Relaxed structures: P4/mcc NbTe4(100) on Fm-3m TaN(100)

2 cells of NbTe4(100) on 9 of TaN(100), with [01-1] along [011]; the film is strained by +0.5% and −4.5% in the plane and +0.5% along its normal. The learned potential PET-MAD placed the film on the substrate, for up to three pairs of terminations. DFT then relaxed up to 6 Å on each side of the interface, with the rest of the substrate held and the rest of the film rigid, and the same atoms of each slab alone.

The interface (54 N, 8 Nb, 54 Ta and 32 Te atoms), relaxed in r2SCAN+rVV10:
148
Lattice="9.3095 0 0 0 9.3095 0 0 0 38.4" pbc="T T F"
N 2.826 3.003 6.747
N 5.929 3.003 6.747
N 9.032 3.003 6.747
N 2.826 6.106 6.747
N 5.929 6.106 6.747
N 9.032 6.106 6.747
N 2.826 9.209 6.747
N 5.929 9.209 6.747
N 9.032 9.209 6.747
Ta 1.272 1.448 7.109
Ta 4.376 1.448 7.109
Ta 7.479 1.448 7.109
Ta 1.272 4.551 7.109
Ta 4.376 4.551 7.109
Ta 7.479 4.551 7.109
Ta 1.272 7.654 7.109
Ta 4.376 7.654 7.109
Ta 7.479 7.654 7.109
Ta 2.865 3.025 9.034
Ta 5.969 3.025 9.034
Ta 9.072 3.025 9.034
Ta 2.865 6.128 9.034
Ta 5.969 6.128 9.034
Ta 9.072 6.128 9.034
Ta 2.865 9.231 9.034
Ta 5.969 9.231 9.034
Ta 9.072 9.231 9.034
N 1.314 1.476 9.285
N 4.418 1.476 9.285
N 7.521 1.476 9.285
N 1.314 4.58 9.285
N 4.418 4.58 9.285
N 7.521 4.58 9.285
N 1.314 7.683 9.285
N 4.418 7.683 9.285
N 7.521 7.683 9.285
N 2.802 3.011 11.289
N 5.905 3.011 11.289
N 9.009 3.011 11.289
N 2.802 6.114 11.289
N 5.905 6.114 11.289
N 9.009 6.114 11.289
N 2.802 9.217 11.289
N 5.905 9.217 11.289
N 9.009 9.217 11.289
Ta 1.259 1.462 11.5
Ta 4.362 1.462 11.5
Ta 7.465 1.462 11.5
Ta 1.259 4.565 11.5
Ta 4.362 4.565 11.5
Ta 7.465 4.565 11.5
Ta 1.259 7.668 11.5
Ta 4.362 7.668 11.5
Ta 7.465 7.668 11.5
Ta 0.015 0.154 13.469
Ta 3.099 0.16 13.464
Ta 6.194 0.155 13.462
Ta 3.105 3.264 13.469
Ta 6.197 3.28 13.469
Ta 9.306 3.263 13.459
Ta 3.106 6.37 13.468
Ta 6.205 6.364 13.463
Ta 9.302 6.378 13.469
N 7.744 1.707 13.736
N 1.548 1.713 13.772
N 4.651 1.705 13.761
N 1.542 4.814 13.755
N 4.639 4.821 13.784
N 7.749 4.82 13.772
N 1.547 7.912 13.786
N 4.643 7.914 13.778
N 7.744 7.923 13.762
N 6.111 0.081 15.734
N 9.241 0.097 15.749
N 6.128 3.207 15.748
N 3.021 3.255 15.732
N 9.283 6.301 15.736
N 3.015 0.131 15.767
N 9.226 3.193 15.764
N 6.163 6.291 15.766
N 3.081 6.357 15.757
Ta 7.612 1.576 15.952
Ta 1.449 1.715 16.01
Ta 4.522 1.689 16
Ta 7.747 4.722 16.009
Ta 1.518 4.797 16.002
Ta 4.576 4.788 16.041
Ta 7.714 7.804 15.998
Ta 1.512 7.853 16.042
Ta 4.628 7.902 16.026
Ta 3.074 0.006 17.949
Ta 0.061 0.185 17.921
Ta 0.02 3.284 17.939
Ta 6.228 3.326 17.919
Ta 6.05 6.337 17.947
Ta 6.255 0.206 18.046
Ta 3.2 3.084 18.041
Ta 9.128 6.47 18.039
N 7.799 1.754 18.101
Ta 2.942 6.209 18.061
N 4.715 1.615 18.172
N 1.47 4.742 18.189
N 7.659 7.979 18.179
N 1.566 1.68 18.254
N 4.603 4.754 18.306
N 7.725 4.832 18.252
N 1.492 7.869 18.309
N 4.6 7.864 18.269
Te 6.977 0.909 20.788
Te 3.492 2.345 20.858
Te 8.408 6.735 20.861
Te 2.64 5.887 20.959
Te 0.367 3.61 22.015
Te 5.756 4.324 22.058
Te 4.992 8.238 22.144
Te 1.081 9 22.063
Nb 5.277 1.683 23.04
Nb 7.748 8.518 23.041
Nb 3.03 4.048 23.085
Nb 0.803 6.274 23.086
Te 8.023 1.956 23.919
Te 2.624 1.297 24.014
Te 7.363 5.866 24.018
Te 3.474 6.717 24.14
Te 4.858 3.46 25.249
Te 5.913 9.155 25.199
Te 1.212 4.454 25.278
Te 0.218 8.1 25.25
Te 7.267 1.191 27.47
Te 3.483 2.061 27.467
Te 2.613 5.846 27.47
Te 8.138 6.716 27.467
Te 0.338 3.565 28.736
Te 5.763 4.337 28.733
Te 4.992 8.22 28.736
Te 1.108 8.992 28.733
Nb 5.379 1.625 29.612
Nb 3.051 3.951 29.611
Nb 0.724 6.279 29.612
Nb 7.706 8.605 29.611
Te 2.728 1.298 30.747
Te 7.383 5.953 30.747
Te 8.027 1.946 30.756
Te 3.372 6.601 30.756
Te 6.105 0.022 31.861
Te 4.654 3.226 31.858
Te 1.45 4.677 31.861
Te 0 7.881 31.858

The strained slab of P4/mcc NbTe4(100) alone (8 Nb and 32 Te atoms), relaxed in r2SCAN+rVV10:
40
Lattice="9.3095 0 0 0 9.3095 0 0 0 24" pbc="T T F"
Te 6.786 0.634 6.436
Te 3.618 2.121 6.437
Te 2.131 5.289 6.436
Te 8.273 6.776 6.437
Te 0.203 3.361 7.629
Te 5.548 4.051 7.63
Te 4.857 8.016 7.629
Te 0.893 8.706 7.63
Nb 5.202 1.378 8.704
Nb 2.875 3.706 8.704
Nb 0.547 6.033 8.704
Nb 7.529 8.36 8.704
Te 2.497 1.001 9.63
Te 7.907 1.756 9.63
Te 7.151 5.655 9.63
Te 3.252 6.41 9.63
Te 4.716 3.222 10.884
Te 1.03 4.191 10.885
Te 0.062 7.877 10.884
Te 5.685 8.845 10.885
Te 7.087 0.949 13.047
Te 3.303 1.819 13.043
Te 2.432 5.603 13.047
Te 7.958 6.474 13.043
Te 0.157 3.323 14.312
Te 5.583 4.095 14.31
Te 4.812 7.978 14.312
Te 0.928 8.75 14.31
Nb 5.199 1.382 15.189
Nb 2.871 3.708 15.188
Nb 0.544 6.037 15.189
Nb 7.525 8.363 15.188
Te 2.547 1.056 16.324
Te 7.847 1.704 16.332
Te 7.202 5.71 16.324
Te 3.192 6.358 16.332
Te 4.474 2.984 17.434
Te 1.27 4.435 17.438
Te 9.129 7.639 17.434
Te 5.925 9.089 17.438
